Relaxed structures from a DFT study of Zn on Ti's site in TiSi2 (Fddd)

They can include metastable forms and reference structures, such as a clean host or a free molecule. Learned potentials proposed many of the starting structures, and made any amorphous part.

A periodic cell (Si64Ti31Zn), relaxed in PBEsol:
96
Lattice="0 8.1787 -8.4994 0 -8.1787 -8.4994 -9.5211 8.1787 0" pbc="T T T"
Si -1.191 -0.697 -14.876
Ti -1.191 2.047 -14.876
Si -3.583 3.385 -14.877
Si -5.951 4.809 -14.876
Ti -8.335 6.149 -14.876
Si -8.32 8.887 -14.877
Si -2.39 1.339 -12.762
Si -4.763 2.757 -12.759
Ti -7.159 4.078 -12.755
Ti -2.39 4.086 -12.76
Si -9.518 5.418 -12.754
Si -4.767 5.422 -12.753
Si -7.137 6.849 -12.753
Ti -9.514 8.186 -12.76
Si -7.141 9.515 -12.759
Si -9.514 10.933 -12.762
Si -2.379 -1.325 -12.747
Si -1.195 -4.81 -10.606
Ti -1.192 -2.043 -10.626
Si -3.566 -0.7 -10.627
Si -5.952 0.698 -10.626
Si -1.195 0.725 -10.646
Ti -8.337 2.045 -10.616
Ti -3.566 2.045 -10.635
Si -5.952 3.374 -10.626
Si -1.188 3.368 -10.645
Si -8.335 4.797 -10.621
Si -3.569 4.796 -10.631
Ti -5.952 6.136 -10.626
Ti -1.19 6.135 -10.626
Si -8.335 7.476 -10.631
Si -3.569 7.475 -10.621
Si -5.952 8.898 -10.626
Ti -8.338 10.226 -10.635
Si -8.337 12.971 -10.627
Si -2.39 -5.424 -8.49
Ti -4.76 -4.082 -8.504
Si -2.379 -2.76 -8.505
Si -4.757 -1.339 -8.502
Ti -7.144 -0.004 -8.504
Ti -2.37 -0.006 -8.505
Si -9.514 1.338 -8.49
Si -4.766 1.346 -8.517
Si -0.002 1.293 -8.542
Si -7.141 2.757 -8.493
Si -2.381 2.8 -8.542
Ti -9.514 4.086 -8.492
Ti -4.744 4.077 -8.496
Ti -0.013 4.098 -8.504
Si -7.136 5.422 -8.499
Si -2.385 5.416 -8.499
Si -4.767 6.849 -8.499
Si -9.518 6.855 -8.499
Si -0.003 6.853 -8.505
Ti -7.159 8.194 -8.497
Ti -2.389 8.186 -8.493
Si -4.763 9.514 -8.493
Si -7.138 10.924 -8.517
Si -7.146 13.61 -8.503
Si -1.191 -3.389 -6.377
Ti -3.569 -2.056 -6.376
Si -1.192 -0.819 -6.376
Si -5.952 -0.716 -6.377
Si -3.637 0.652 -6.401
Ti -5.927 2.046 -6.376
Zn -1.19 2.044 -6.369
Si -8.321 3.386 -6.374
Si -3.637 3.44 -6.352
Si -5.952 4.809 -6.376
Si -1.191 4.912 -6.376
Ti -8.334 6.123 -6.377
Ti -3.569 6.149 -6.377
Si -5.951 7.463 -6.376
Si -8.266 8.831 -6.352
Si -3.583 8.886 -6.375
Ti -5.976 10.225 -6.376
Si -8.266 11.62 -6.401
Si -2.385 -1.325 -4.254
Ti -4.745 0.015 -4.256
Si -4.757 5.432 -4.25
Si -7.146 6.84 -4.251
Si -0.003 -2.76 -4.248
Ti -0.013 -0.006 -4.249
Si -2.384 1.289 -4.209
Si -4.766 2.746 -4.235
Ti -7.143 4.097 -4.249
Ti -2.369 4.099 -4.249
Ti -4.76 8.175 -4.249
Si -7.137 9.526 -4.236
Si -9.519 10.982 -4.208
Si -1.187 0.725 -2.107
Ti -3.566 2.048 -2.118
Si -5.952 3.394 -2.126
Si -3.566 4.793 -2.126
Ti -5.952 6.136 -2.127
Si -8.337 7.478 -2.126
